Relaxed structures from a DFT study of As on Si's site next to interstitial H in SiO2 (P3221)

They can include metastable forms and reference structures, such as a clean host or a free molecule. Learned potentials proposed many of the starting structures, and made any amorphous part.

A periodic cell (AsHO96Si47), relaxed in HSE06:
145
Lattice="-12.4556 4.3147 0 -2.4911 -12.9442 0 7.4733 4.3147 10.9336" pbc="T T T"
Si -6.268 -10.706 0.021
Si -8.679 -6.355 0.036
Si -1.216 -2.099 0.007
Si -6.202 -2.035 0.026
As -13.524 -7.662 0.644
O -7.229 -6.092 0.685
O -2.272 -6.095 0.697
O -9.74 -1.799 0.716
O -4.774 -1.788 0.727
O -7.298 2.538 0.71
O -4.943 -10.344 0.849
O -12.289 2.489 0.794
O -2.444 -10.888 0.881
O -12.291 -6.407 0.9
O -4.75 -6.823 1.117
O -2.31 -2.605 1.071
O -12.223 -2.527 1.105
O -4.864 1.669 1.062
O -9.781 1.805 1.066
O -9.685 -6.818 1.21
O -7.257 -2.49 1.158
Si -3.765 -10.824 1.821
Si -6.175 -6.56 1.816
Si -1.196 -6.583 1.796
Si -3.695 -2.273 1.821
Si -6.238 2.026 1.812
Si -8.693 -2.258 1.85
Si -11.161 2.028 1.857
Si -11.094 -6.656 1.966
O -1.676 -7.952 2.496
O -6.677 -7.922 2.511
O -9.171 -3.632 2.541
O -6.769 0.692 2.531
O -1.6 0.691 2.495
O -4.198 -3.603 2.568
O -11.601 0.651 2.555
O -11.444 -8.037 2.741
O -6.054 -5.412 2.945
O -1.04 -5.444 2.937
O -3.477 -1.103 2.908
O -6.014 3.178 2.913
O -3.548 -9.737 2.983
O -11.028 -5.429 3.008
O -8.6 -1.116 2.989
O 1.488 -1.147 2.989
Si -7.584 -8.655 3.622
Si -2.591 -8.621 3.638
Si -2.533 -0.014 3.62
Si -0.094 -4.36 3.661
Si -10.061 -4.332 3.689
Si -5.131 -4.312 3.674
Si -7.657 -0.006 3.677
Si -10.056 4.27 3.74
O -3.529 -7.505 4.313
O -3.471 1.084 4.331
O 1.445 1.133 4.295
O -8.55 -7.594 4.354
O -6.074 -3.224 4.396
O -1.022 -3.247 4.365
O -8.579 1.097 4.408
O -10.964 -3.242 4.451
O -1.583 -0.712 4.721
O -4.124 3.6 4.714
O -1.655 -9.302 4.763
O -9.09 -5.048 4.755
O -4.187 -5.008 4.783
O 0.841 -5.044 4.78
O -6.678 -0.691 4.756
O -9.277 3.591 4.958
Si -3.65 2.243 5.44
Si 1.315 2.265 5.448
Si -8.65 -6.425 5.46
Si -3.663 -6.375 5.45
Si 1.342 -6.374 5.536
Si -1.138 -2.073 5.465
Si -6.174 -2.035 5.485
Si -8.685 2.224 5.558
O -7.208 -6.196 6.132
O -2.233 -6.119 6.143
O -4.724 -1.755 6.129
O -7.227 2.582 6.134
O 0.284 -1.832 6.186
O -2.248 2.506 6.185
O 2.737 2.508 6.165
O -9.709 -1.761 6.266
O -4.749 1.79 6.528
O -4.706 -6.891 6.567
O 0.256 -6.811 6.646
O -7.207 -2.46 6.646
O -2.238 -2.494 6.565
O 0.245 1.78 6.553
O -7.231 6.097 6.589
O 2.764 -2.598 6.711
Si -6.164 2.08 7.239
Si -6.137 -6.631 7.251
Si -1.194 -6.558 7.296
Si -3.669 -2.224 7.256
Si -1.167 2.037 7.286
Si 3.804 2.07 7.294
Si 1.318 -2.27 7.351
Si -8.622 -2.212 7.378
O -4.18 -3.598 7.93
O -6.738 0.729 7.874
O -1.669 -7.923 8.006
O -9.083 -3.604 8.048
O -1.631 0.674 8.006
O 3.304 0.735 8.039
O -4.119 4.966 7.987
O 0.779 -3.603 8.07
O -6.016 -5.446 8.332
O -1.13 -5.38 8.395
O -3.529 -1.087 8.382
O 1.442 -1.076 8.428
O -6.008 3.203 8.388
O -1.023 3.196 8.397
O 3.957 3.251 8.383
O 3.961 -5.399 8.522
Si -5.094 -4.329 9.026
Si 2.406 -8.618 9.128
Si -0.196 -4.303 9.143
Si -2.604 0.006 9.111
Si 2.351 0.045 9.143
Si -7.602 0.135 9.102
Si -5.075 4.302 9.102
Si -0.116 4.314 9.11
O 3.837 -3.07 9.717
O 1.477 -7.511 9.833
O -6.049 -3.274 9.811
O -3.529 1.136 9.781
O 1.383 1.14 9.822
O -6.005 5.425 9.787
O -1.082 5.404 9.795
O -1.132 -3.201 9.851
O -4.161 -5.017 10.161
O -6.53 -0.256 10.223
O -4.164 3.631 10.246
O 0.692 -5.035 10.266
O -1.717 -0.685 10.27
O 3.27 -0.599 10.303
O 5.797 3.602 10.261
O 0.801 3.651 10.257
Si 3.768 -2.002 10.924
H -6.805 -0.856 10.926
Si -3.683 2.255 10.929
Si -1.219 6.565 10.899

A periodic cell (AsHO96Si47, charge -2), relaxed in HSE06:
145
Lattice="-12.4556 4.3147 0 -2.4911 -12.9442 0 7.4733 4.3147 10.9336" pbc="T T T"
Si -3.721 -6.388 0.041
As -1.463 -2.579 0.042
Si -6.045 -1.985 0.043
Si -8.714 2.234 0.039
H -0.982 -3.993 0.475
O -9.683 -1.818 0.648
O -4.846 -10.379 0.677
O -12.301 -6.153 0.663
O -7.31 -6.13 0.739
O -4.628 -1.727 0.738
O -12.368 2.482 0.683
O -2.327 -6.165 0.79
O -7.328 2.525 0.812
O -2.321 -11.233 1.025
O -9.802 -6.872 1.036
O -4.827 -6.832 1.126
O -12.215 -2.374 1.052
O -7.172 -2.436 1.121
O -9.833 1.783 1.091
O -4.819 1.802 1.06
Si -3.752 -10.961 1.712
Si -11.209 -6.584 1.765
Si -1.165 -6.568 1.823
Si -8.627 -2.256 1.779
Si -6.199 2.021 1.845
Si -11.296 2.059 1.763
Si -6.243 -6.611 1.851
O -2.227 -2.487 1.923
Si -3.75 -2.155 2.056
O -6.722 -7.992 2.524
O -1.521 -8.01 2.467
O -11.673 -7.931 2.504
O -9.101 -3.639 2.463
O -6.664 0.641 2.537
O -1.769 0.69 2.511
O 0.791 -3.618 2.558
O -4.59 -3.443 2.585
O -3.482 -9.772 2.809
O -11.005 -5.408 2.853
O -8.565 -1.12 2.924
O 1.386 -1.094 2.893
O -6.12 -5.51 3.021
O -1.069 -5.468 2.993
O -6.031 3.124 3.013
O -3.869 -0.922 3.124
Si -2.519 -8.712 3.532
Si -10.039 -4.337 3.579
Si -10.082 4.257 3.608
Si -7.624 -8.666 3.681
Si -5.205 -4.37 3.711
Si -0.133 -4.329 3.653
Si -7.568 -0.088 3.655
Si -2.677 0.02 3.656
O -3.416 -7.564 4.223
O -10.971 -3.248 4.31
O -8.594 -7.575 4.356
O 1.521 1.02 4.444
O -3.444 1.211 4.417
O -1.024 -3.291 4.488
O -8.454 0.984 4.459
O -4.016 -5.038 4.575
O -9.077 3.518 4.631
O -1.63 -9.412 4.685
O -9.091 -5.042 4.671
O 0.853 -5.045 4.713
O -6.141 -3.482 4.675
O -6.617 -0.871 4.687
O -1.706 -0.736 4.711
O -4.174 3.67 4.824
Si -3.553 -6.388 5.317
Si 1.356 -6.391 5.416
Si -8.662 -6.386 5.456
Si -1.179 -2.043 5.476
Si -8.618 2.228 5.465
Si 1.337 2.224 5.495
Si -3.654 2.322 5.537
Si -6.174 -2.142 5.565
O -7.217 -6.195 6.132
O -2.157 -6.13 6.08
O -9.66 -1.76 6.06
O -4.724 -1.829 6.194
O 0.239 -1.71 6.183
O -7.218 2.548 6.192
O -2.257 2.617 6.278
O 2.696 2.565 6.281
O -4.663 -6.812 6.382
O 0.304 -6.85 6.554
O -2.217 -2.471 6.636
O 2.733 -2.452 6.581
O -4.744 1.752 6.583
O 0.214 1.78 6.564
O -7.271 6.195 6.56
O -7.213 -2.407 6.756
Si -6.066 -6.681 7.162
Si -1.119 -6.552 7.246
Si -3.655 -2.267 7.318
Si -8.719 -2.212 7.298
Si 1.316 -2.172 7.291
Si -6.149 2.069 7.309
Si -1.165 2.083 7.33
Si 3.827 2.156 7.381
O -3.837 4.758 7.687
O 3.177 -7.875 7.908
O -1.657 -7.875 7.992
O -4.105 -3.648 8.002
O 0.851 -3.534 8.013
O -6.702 0.726 8.01
O -1.684 0.714 8.009
O 3.382 0.744 8.044
O -5.883 -5.541 8.29
O -1.007 -5.349 8.318
O 3.783 -5.322 8.378
O -3.55 -1.104 8.433
O 1.468 -1.01 8.4
O -5.916 3.219 8.394
O -0.934 3.192 8.471
O 3.957 3.276 8.506
Si -4.864 4.367 8.9
Si -5.075 -4.395 9.062
Si -0.126 -4.241 9.086
Si -7.649 -0.001 9.098
Si -2.625 0.019 9.119
Si 2.432 0.056 9.141
Si -0.03 4.342 9.144
Si 2.351 -8.462 9.218
O -5.555 5.721 9.257
O 1.23 -7.283 9.588
O -6.035 -3.291 9.734
O -1.106 -3.124 9.721
O -3.584 1.103 9.81
O 3.907 -3.225 9.864
O 1.51 1.155 9.866
O -1.005 5.397 9.866
O -6.708 -0.784 10.142
O -3.981 3.67 10.079
O -4.154 -5.036 10.22
O 0.945 3.687 10.244
O 0.712 -4.87 10.306
O 3.321 -0.705 10.251
O -1.687 -0.641 10.257
O 5.705 4.204 10.461
Si 1.215 -6.315 10.866
Si -6.235 -2.153 10.854
Si -1.234 -2.042 10.908
Si -3.646 2.325 10.868

A periodic cell (AsHO96Si47), relaxed in DD-r2SCAN (41.7% exact exchange):
145
Lattice="-12.2604 4.2471 0 -2.4521 -12.7414 0 7.3562 4.2471 10.7833" pbc="T T T"
Si -6.169 -10.503 0.013
Si -8.534 -6.215 0.023
Si -6.09 -1.975 0.014
H -13.943 -4.992 0.051
As -13.31 -7.524 0.623
O -7.071 -5.985 0.624
O -7.123 2.504 0.638
O -2.19 -5.966 0.663
O -9.541 -1.756 0.658
O -4.651 -1.748 0.666
O -12.049 2.434 0.732
O -4.831 -10.139 0.787
O -2.367 -10.672 0.902
O -12.061 -6.316 0.864
O -4.631 -6.703 1.135
O -2.229 -2.576 1.081
O -11.984 -2.486 1.11
O -4.736 1.639 1.087
O -9.567 1.795 1.077
O -9.485 -6.691 1.22
O -7.098 -2.435 1.17
Si -3.707 -10.641 1.786
Si -6.072 -6.469 1.781
Si -1.156 -6.489 1.768
Si -3.626 -2.257 1.783
Si -8.545 -2.23 1.815
Si -10.963 1.982 1.822
Si -6.13 1.977 1.777
Si -10.897 -6.563 1.946
O -1.676 -7.857 2.412
O -6.6 -7.831 2.426
O -6.699 0.649 2.447
O -1.604 0.666 2.406
O -9.044 -3.603 2.461
O -4.166 -3.583 2.481
O -11.416 0.606 2.485
O -11.257 -7.945 2.686
O -5.998 -5.357 2.934
O -1.021 -5.397 2.938
O -3.44 -1.12 2.892
O -5.954 3.098 2.901
O -3.529 -9.602 2.981
O -10.872 -5.364 3.003
O 1.447 -1.154 2.971
O -8.5 -1.126 2.976
Si -7.499 -8.508 3.561
Si -2.577 -8.47 3.58
Si -0.101 -4.279 3.61
Si -9.921 -4.243 3.636
Si -5.087 -4.234 3.613
Si -7.576 0.008 3.617
Si -2.518 0.001 3.552
Si -9.915 4.209 3.687
O -8.448 -7.418 4.243
O -3.495 -7.33 4.208
O -1.024 -3.141 4.248
O -3.448 1.118 4.215
O 1.41 1.165 4.184
O -6.01 -3.118 4.288
O -8.482 1.135 4.299
O -10.801 -3.123 4.352
O -1.645 -9.104 4.718
O -8.963 -4.909 4.728
O -4.152 -4.877 4.745
O -6.61 -0.623 4.722
O -1.576 -0.641 4.676
O -4.091 3.596 4.677
O 0.817 -4.896 4.766
O -9.161 3.582 4.935
Si -8.499 -6.29 5.377
Si -3.593 -6.236 5.366
Si -6.07 -1.965 5.399
Si -1.11 -2.005 5.373
Si -3.585 2.239 5.35
Si 1.314 2.263 5.357
Si 1.343 -6.23 5.469
Si -8.546 2.217 5.479
O -7.043 -6.095 5.998
O -2.15 -6.002 6.006
O -4.609 -1.7 5.992
O -7.079 2.542 6.014
O -2.168 2.475 6.046
O 2.744 2.483 6.034
O 0.319 -1.795 6.059
O -9.506 -1.709 6.168
O -4.579 -6.771 6.507
O -2.168 -2.448 6.489
O -4.632 1.763 6.461
O 0.29 1.759 6.478
O -7.069 6.008 6.528
O 0.296 -6.69 6.59
O 2.755 -2.562 6.645
O -7.042 -2.418 6.585
Si -6.026 -6.546 7.142
Si -3.606 -2.193 7.138
Si -6.057 2.025 7.132
Si -1.168 -6.466 7.182
Si 1.301 -2.256 7.241
Si -1.135 1.988 7.165
Si 3.758 2.023 7.186
Si -8.46 -2.193 7.288
O -6.651 0.678 7.725
O -1.67 -7.834 7.836
O -4.155 -3.561 7.761
O -1.624 0.625 7.838
O -4.075 4.846 7.827
O -8.953 -3.584 7.903
O 0.734 -3.586 7.914
O 3.227 0.689 7.881
O -5.95 -5.396 8.248
O -1.159 -5.327 8.307
O -3.498 -1.097 8.291
O 1.389 -1.095 8.339
O -5.939 3.113 8.301
O -1.033 3.107 8.303
O 3.871 3.168 8.301
O 3.914 -5.361 8.465
Si -5.04 -4.254 8.885
Si 2.345 -8.476 9.002
Si -0.24 -4.225 9.008
Si -2.587 0.02 8.97
Si 2.29 0.043 9.007
Si -7.469 0.124 8.987
Si -5.024 4.24 8.963
Si -0.139 4.248 8.965
O 3.787 -3.014 9.584
O -3.49 1.18 9.587
O -5.943 5.387 9.591
O -1.09 5.356 9.61
O 1.43 -7.342 9.651
O -5.977 -3.199 9.662
O -1.153 -3.092 9.665
O 1.34 1.155 9.653
O -4.097 -4.894 10.021
O -6.368 -0.196 10.088
O -4.127 3.629 10.136
O 0.774 3.636 10.127
O 0.626 -4.91 10.159
O -1.713 -0.614 10.154
O 3.207 -0.563 10.17
O 5.681 3.591 10.159
Si -1.177 6.491 10.728
Si 3.731 -1.947 10.776
Si 6.17 2.199 10.778
Si -3.612 2.254 10.764

A periodic cell (AsHO96Si47, charge -2), relaxed in DD-r2SCAN (41.7% exact exchange):
145
Lattice="-12.2604 4.2471 0 -2.4521 -12.7414 0 7.3562 4.2471 10.7833" pbc="T T T"
Si -3.648 -6.282 0.037
As -1.459 -2.503 0.031
Si -5.939 -1.926 0.071
Si -8.582 2.229 0.053
H -1.042 -3.92 0.448
O -12.071 -6.057 0.628
O -9.478 -1.76 0.623
O -12.153 2.427 0.621
O -4.734 -10.184 0.654
O -2.23 -6.122 0.726
O -7.148 -6.026 0.695
O -4.526 -1.68 0.749
O -7.178 2.494 0.773
O -2.247 -11.061 1.064
O -9.604 -6.763 1.075
O -4.704 -6.735 1.148
O -11.959 -2.33 1.12
O -9.658 1.772 1.131
O -4.703 1.765 1.08
O -7.019 -2.412 1.163
Si -3.692 -10.808 1.7
Si -11.136 2.022 1.745
Si -11.029 -6.509 1.751
Si -6.128 -6.524 1.826
Si -1.132 -6.496 1.817
Si -8.481 -2.241 1.774
Si -6.093 1.97 1.822
O -2.126 -2.366 1.925
Si -3.658 -2.136 2.045
O -11.519 -7.86 2.435
O -1.499 -7.926 2.443
O -9.001 -3.623 2.392
O -6.637 -7.894 2.465
O 0.726 -3.585 2.5
O -4.419 -3.487 2.494
O -6.592 0.596 2.469
O -1.799 0.65 2.453
O -3.447 -9.658 2.829
O -10.866 -5.374 2.872
O 1.303 -1.093 2.896
O -6.035 -5.443 3.003
O -1.112 -5.397 2.979
O -8.441 -1.156 2.951
O -5.955 3.04 3.009
O -3.841 -0.97 3.158
Si -2.515 -8.566 3.511
Si -9.913 -4.274 3.538
Si -7.527 -8.528 3.636
Si -5.133 -4.287 3.648
Si -0.184 -4.254 3.614
Si -7.488 -0.062 3.619
Si -2.674 0.019 3.626
Si -9.976 4.208 3.568
O -3.406 -7.38 4.113
O -10.833 -3.169 4.228
O -8.484 -7.421 4.269
O -8.383 1.046 4.333
O 1.456 1.093 4.33
O -3.444 1.226 4.332
O -1.054 -3.205 4.431
O -6.07 -3.295 4.476
O -8.956 -4.918 4.644
O -4.03 -4.91 4.627
O -9.001 3.533 4.644
O -1.666 -9.191 4.72
O 0.8 -4.935 4.681
O -6.548 -0.734 4.719
O -1.695 -0.669 4.701
O -4.125 3.657 4.795
Si -3.501 -6.273 5.265
Si 1.337 -6.27 5.346
Si -8.507 -6.263 5.385
Si -1.149 -1.975 5.428
Si -8.488 2.23 5.398
Si 1.321 2.23 5.444
Si -6.068 -2.052 5.476
Si -3.585 2.313 5.471
O -9.472 -1.722 5.94
O -7.049 -6.103 6.012
O -2.085 -6.044 5.969
O -4.613 -1.797 6.086
O 0.287 -1.67 6.078
O -7.064 2.507 6.07
O 2.702 2.542 6.175
O -2.165 2.573 6.152
O -4.535 -6.761 6.362
O 0.338 -6.739 6.508
O 0.266 1.739 6.545
O -7.107 6.103 6.512
O -2.137 -2.398 6.616
O 2.739 -2.419 6.551
O -4.621 1.744 6.552
O -7.066 -2.403 6.666
Si -5.956 -6.609 7.076
Si -1.097 -6.475 7.158
Si -8.569 -2.208 7.178
Si -3.594 -2.237 7.237
Si 1.31 -2.153 7.211
Si -6.048 2.019 7.216
Si -1.136 2.028 7.245
Si 3.787 2.111 7.296
O -3.818 4.646 7.587
O 3.093 -7.795 7.738
O -1.651 -7.795 7.868
O -4.057 -3.621 7.87
O 0.807 -3.513 7.878
O -6.616 0.673 7.868
O -1.694 0.668 7.877
O 3.313 0.702 7.911
O -5.807 -5.49 8.21
O -1.034 -5.298 8.244
O 3.714 -5.296 8.286
O 1.426 -1.026 8.343
O -5.866 3.136 8.331
O -3.548 -1.105 8.371
O -0.954 3.108 8.406
O 3.888 3.192 8.448
Si -4.833 4.294 8.8
Si -5.027 -4.319 8.944
Si -0.159 -4.176 8.969
Si -7.56 -0.006 8.973
Si -2.622 0.026 9.012
Si 2.381 0.061 9.034
Si -0.064 4.276 9.038
Si 2.315 -8.318 9.085
O -5.526 5.644 9.113
O 1.207 -7.148 9.448
O -5.973 -3.194 9.566
O -1.117 -3.044 9.572
O 3.796 -3.139 9.671
O -3.55 1.137 9.671
O 1.484 1.185 9.722
O -1.029 5.354 9.708
O -3.956 3.663 10.001
O -4.127 -4.908 10.128
O -6.639 -0.726 10.06
O 0.674 -4.769 10.194
O 3.266 -0.653 10.159
O -1.691 -0.597 10.157
O 0.895 3.67 10.164
O 5.668 4.23 10.303
Si 1.211 -6.197 10.726
Si -6.137 -2.098 10.717
Si -3.572 2.324 10.75
Si -1.206 -1.989 10.77

A periodic cell (AsHO96Si47), relaxed in r2SCAN:
145
Lattice="-12.2978 4.2601 0 -2.4596 -12.7802 0 7.3787 4.2601 10.8319" pbc="T T T"
Si -6.182 -10.52 0.014
Si -8.547 -6.224 0.022
Si -6.097 -1.973 0.011
H -13.993 -5 0.063
As -13.33 -7.549 0.626
O -7.056 -5.995 0.596
O -2.169 -5.97 0.645
O -9.542 -1.751 0.638
O -4.631 -1.749 0.64
O -7.11 2.518 0.617
O -12.048 2.452 0.7
O -4.818 -10.144 0.766
O -12.05 -6.322 0.835
O -2.347 -10.67 0.938
O -2.199 -2.592 1.113
O -11.993 -2.509 1.139
O -4.716 1.636 1.122
O -9.56 1.786 1.108
O -4.613 -6.735 1.168
O -7.088 -2.448 1.197
O -9.464 -6.724 1.256
Si -3.717 -10.672 1.801
Si -6.082 -6.498 1.788
Si -1.154 -6.519 1.777
Si -3.626 -2.275 1.79
Si -8.562 -2.244 1.822
Si -10.986 1.978 1.826
Si -6.138 1.975 1.789
Si -10.907 -6.593 1.957
O -6.625 -7.88 2.416
O -1.691 -7.908 2.402
O -6.719 0.623 2.436
O -1.618 0.648 2.395
O -9.067 -3.638 2.453
O -4.178 -3.624 2.469
O -11.456 0.585 2.476
O -11.279 -7.997 2.685
O -3.476 -1.139 2.927
O -5.998 3.094 2.941
O -3.575 -9.642 3.029
O -10.913 -5.396 3.041
O -6.041 -5.388 2.966
O -1.045 -5.432 2.975
O 1.429 -1.161 2.992
O -8.546 -1.143 3.008
Si -7.536 -8.528 3.58
Si -2.602 -8.491 3.599
Si -0.116 -4.288 3.627
Si -5.114 -4.245 3.628
Si -7.61 0.011 3.633
Si -2.544 0.006 3.568
Si -9.957 -4.25 3.655
Si -9.952 4.226 3.703
O -8.498 -7.414 4.241
O -3.53 -7.326 4.205
O -1.056 -3.129 4.24
O -3.489 1.143 4.21
O 1.4 1.191 4.176
O -10.859 -3.108 4.343
O -6.049 -3.103 4.279
O -8.531 1.163 4.29
O -1.592 -0.611 4.72
O -4.113 3.64 4.726
O -1.658 -9.102 4.763
O -8.99 -4.885 4.781
O -4.175 -4.86 4.792
O 0.811 -4.875 4.813
O -6.638 -0.593 4.77
O -9.201 3.62 4.982
Si -8.52 -6.293 5.405
Si -3.601 -6.24 5.393
Si -6.086 -1.959 5.424
Si -1.115 -2 5.396
Si -3.596 2.258 5.376
Si 1.322 2.281 5.38
Si 1.35 -6.234 5.492
Si -8.571 2.234 5.502
O -7.037 -6.105 6.005
O -2.132 -6.004 6.012
O -4.602 -1.692 6.002
O 2.775 2.503 6.042
O -7.082 2.559 6.024
O 0.339 -1.791 6.063
O -2.153 2.492 6.053
O -9.511 -1.701 6.172
O -2.154 -2.468 6.541
O 0.314 1.747 6.525
O -4.626 1.756 6.514
O -4.567 -6.804 6.56
O 0.32 -6.72 6.64
O -7.04 -2.442 6.633
O -7.066 6.021 6.582
O 2.782 -2.583 6.688
Si -6.039 -6.585 7.175
Si -1.169 -6.497 7.213
Si -3.616 -2.213 7.173
Si -6.076 2.018 7.168
Si -1.135 1.977 7.197
Si 3.773 2.019 7.221
Si 1.305 -2.276 7.269
Si -8.483 -2.211 7.32
O -6.68 0.648 7.739
O -1.682 -7.891 7.841
O -4.177 -3.606 7.767
O -1.637 0.591 7.849
O -4.094 4.822 7.837
O -8.991 -3.624 7.912
O 0.727 -3.631 7.922
O 3.233 0.658 7.893
O -5.991 -5.444 8.315
O -1.189 -5.366 8.369
O -3.535 -1.127 8.358
O 1.367 -1.12 8.396
O -5.985 3.101 8.366
O -1.055 3.089 8.365
O 3.853 3.159 8.366
O 3.904 -5.399 8.525
Si -5.069 -4.275 8.924
Si 2.335 -8.501 9.043
Si -0.257 -4.239 9.047
Si -2.609 0.015 9.012
Si 2.285 0.036 9.046
Si -7.499 0.116 9.03
Si -5.054 4.248 9.004
Si -0.148 4.254 9.002
O 3.779 -3.017 9.613
O -3.521 1.201 9.607
O -5.984 5.422 9.608
O -1.113 5.381 9.632
O 1.41 -7.342 9.671
O -6.019 -3.193 9.681
O -1.18 -3.08 9.682
O 1.323 1.17 9.674
O -4.107 -4.888 10.084
O -6.38 -0.186 10.139
O 0.616 -4.894 10.23
O -1.724 -0.588 10.226
O 3.213 -0.546 10.234
O 5.691 3.63 10.226
O -4.148 3.666 10.206
O 0.782 3.673 10.189
Si 3.751 -1.948 10.826
Si 6.198 2.217 10.823
Si -3.617 2.268 10.813
Si -1.168 6.513 10.776

A periodic cell (AsHO96Si47, charge -2), relaxed in r2SCAN:
145
Lattice="-12.2978 4.2601 0 -2.4596 -12.7802 0 7.3787 4.2601 10.8319" pbc="T T T"
Si -3.644 -6.294 0.026
As -1.462 -2.491 0.032
Si -5.956 -1.928 0.072
Si -8.594 2.247 0.052
H -1.022 -3.921 0.461
O -4.712 -10.201 0.637
O -12.074 -6.066 0.616
O -9.477 -1.747 0.605
O -12.132 2.448 0.589
O -2.196 -6.142 0.688
O -7.132 -6.027 0.672
O -4.519 -1.68 0.734
O -7.153 2.515 0.732
O -2.223 -11.102 1.103
O -9.595 -6.788 1.113
O -4.676 1.75 1.11
O -4.679 -6.764 1.171
O -11.958 -2.351 1.156
O -7.017 -2.434 1.195
O -9.637 1.772 1.176
Si -3.694 -10.843 1.719
Si -11.048 -6.539 1.767
Si -6.129 -6.548 1.83
Si -1.123 -6.522 1.824
Si -8.502 -2.252 1.786
Si -11.148 2.02 1.756
Si -6.097 1.969 1.822
O -2.104 -2.332 1.963
Si -3.66 -2.146 2.055
O -1.509 -7.967 2.446
O -11.545 -7.916 2.43
O -6.647 -7.943 2.448
O -9.039 -3.654 2.384
O -1.808 0.628 2.446
O 0.738 -3.618 2.5
O -4.402 -3.537 2.475
O -6.621 0.58 2.454
O -3.483 -9.694 2.875
O -10.92 -5.408 2.918
O 1.292 -1.111 2.937
O -6.065 -5.47 3.032
O -1.134 -5.419 3.004
O -8.487 -1.171 2.988
O -5.99 3.041 3.032
O -3.889 -0.985 3.189
Si -2.542 -8.576 3.538
Si -7.554 -8.548 3.642
Si -9.956 -4.282 3.561
Si -0.193 -4.262 3.634
Si -7.53 -0.045 3.634
Si -2.702 0.02 3.638
Si -10.019 4.232 3.59
Si -5.154 -4.289 3.658
O -3.452 -7.368 4.11
O -8.523 -7.414 4.249
O -10.894 -3.158 4.231
O -8.447 1.09 4.313
O 1.429 1.139 4.306
O -3.487 1.256 4.309
O -6.112 -3.253 4.437
O -1.086 -3.2 4.438
O -8.985 -4.896 4.693
O -4.067 -4.886 4.695
O 0.796 -4.919 4.734
O -1.717 -0.64 4.749
O -9.045 3.595 4.714
O -1.692 -9.171 4.781
O -6.584 -0.678 4.775
O -4.144 3.699 4.833
Si -3.519 -6.275 5.3
Si -8.528 -6.273 5.404
Si 1.342 -6.278 5.378
Si -8.518 2.255 5.426
Si -6.085 -2.032 5.49
Si -1.156 -1.968 5.458
Si -3.595 2.329 5.486
Si 1.323 2.257 5.464
O -7.049 -6.113 6.023
O -2.074 -6.048 5.979
O -9.481 -1.718 5.957
O -4.608 -1.787 6.088
O 0.306 -1.662 6.089
O -7.066 2.517 6.078
O -2.148 2.584 6.148
O 2.733 2.566 6.173
O -4.526 -6.797 6.429
O -7.112 6.089 6.543
O 0.357 -6.768 6.564
O 2.765 -2.445 6.603
O -4.612 1.73 6.591
O 0.292 1.728 6.594
O -7.065 -2.429 6.703
O -2.126 -2.411 6.674
Si -5.976 -6.643 7.12
Si -1.105 -6.508 7.193
Si -8.587 -2.237 7.208
Si 1.311 -2.178 7.246
Si -6.062 1.999 7.244
Si -3.609 -2.251 7.269
Si -1.139 2.019 7.272
Si 3.8 2.097 7.317
O -3.84 4.631 7.615
O 3.101 -7.863 7.74
O -1.665 -7.858 7.877
O -4.083 -3.658 7.882
O 0.794 -3.564 7.884
O -6.639 0.628 7.871
O -1.708 0.637 7.884
O 3.302 0.669 7.911
O -5.855 -5.524 8.279
O -1.075 -5.34 8.312
O 3.713 -5.352 8.353
O -3.592 -1.124 8.432
O 1.402 -1.063 8.413
O -5.903 3.104 8.396
O -0.987 3.093 8.463
O 3.885 3.168 8.501
Si -4.874 4.298 8.841
Si -5.059 -4.331 8.99
Si -0.174 -4.202 9.012
Si -7.591 -0.016 9.013
Si 2.329 -8.366 9.118
Si -2.643 0.022 9.05
Si 2.372 0.054 9.072
Si -0.083 4.282 9.076
O -5.601 5.66 9.104
O 1.213 -7.179 9.482
O -6.015 -3.183 9.595
O -1.136 -3.047 9.606
O 3.786 -3.133 9.68
O -3.577 1.157 9.695
O 1.463 1.198 9.745
O -1.059 5.385 9.726
O -6.66 -0.697 10.139
O -3.975 3.703 10.068
O -4.144 -4.894 10.197
O -1.698 -0.578 10.217
O 3.282 -0.627 10.22
O 0.886 3.701 10.229
O 0.68 -4.778 10.251
O 5.714 4.222 10.34
Si 1.234 -6.22 10.773
Si -6.146 -2.092 10.775
Si -1.196 -1.986 10.821
Si -3.574 2.343 10.8
